Triclinic BaAgF5 from first principles

The starting structure is a guess, made by putting other elements into another crystal's structure, and relaxing or resizing it with learned potentials.

The geometry is from r2SCAN (our DFT code, 500 eV cutoff) under symmetry constraints. Values from the hybrid HSE06 (our DFT code) and PBEsol (our DFT code) follow a separate relaxation.

Computing times, on virtual CPUs of a shared AMD EPYC server
Method | k-points | One run
r2SCAN (our DFT code) | 6×4×3 | 98 s on 1 CPU
r2SCAN (VASP) | 6×4×3 | not given
PBEsol (our DFT code) | 6×4×3 | 69 s on 1 CPU
r2SCAN+D3(BJ)-ATM (our DFT code) | 6×4×3 | 91 s on 2 CPUs
HSE06 (our DFT code) | 6×4×3 | 64 s on 4 CPUs
HISS (our DFT code) | 4×3×2 | 96 s on 1 CPU
One run is the wall time to compute the 14-atom cell from scratch, at fixed geometry with those k-points, plus any analysis of its bands, orbitals and charges, which differs between methods. Semilocal runs correct the energies, forces and stresses of HISS (our DFT code) for a coarse k-mesh, and a single run's time leaves them out.

The crystal is triclinic (P-1). Its primitive cell in extended XYZ format, in Å:
14
Lattice="-4.3315 0.4261 -0.1864 -1.5732 0.0158 6.6544 -0.778 7.6395 0.0028" pbc="T T T"
F -4.13 0.517 2.084
F -2.553 7.564 4.387
F -3.352 3.831 1.743
F -3.331 4.25 4.728
F -4.693 6.706 5.871
F -1.99 1.375 0.6
F -5.774 2.947 5.918
F -0.908 5.135 0.553
F -5.41 5.711 3.412
F -1.273 2.37 3.059
Ag -4.859 2.848 1.089
Ag -1.823 5.233 5.382
Ba -3.767 1.573 4.485
Ba -2.916 6.509 1.986

Ag has 4 F at 1.91 to 1.94 Å.

At 0 K, PBEsol finds no imaginary vibration at the zone centre.

Property | Method and value
Band gap (eV) | r2SCAN gives 1.63, HSE06 gives 3.62, PBEsol gives 1.50
Formation energy (eV/atom) | r2SCAN gives −2.524, HSE06 gives −2.349, PBEsol gives −2.308
Volume per atom (Å³) | r2SCAN gives 15.73, HSE06 gives 16.98, PBEsol gives 15.89
Bulk modulus (GPa) | PBEsol gives 24
Shear modulus (GPa) | PBEsol gives 14
Debye temperature from elasticity (K) | PBEsol gives 219

In r2SCAN the gap is nearly direct; the valence edge is mainly F p and Ag d; the conduction edge is mainly F p and Ag d.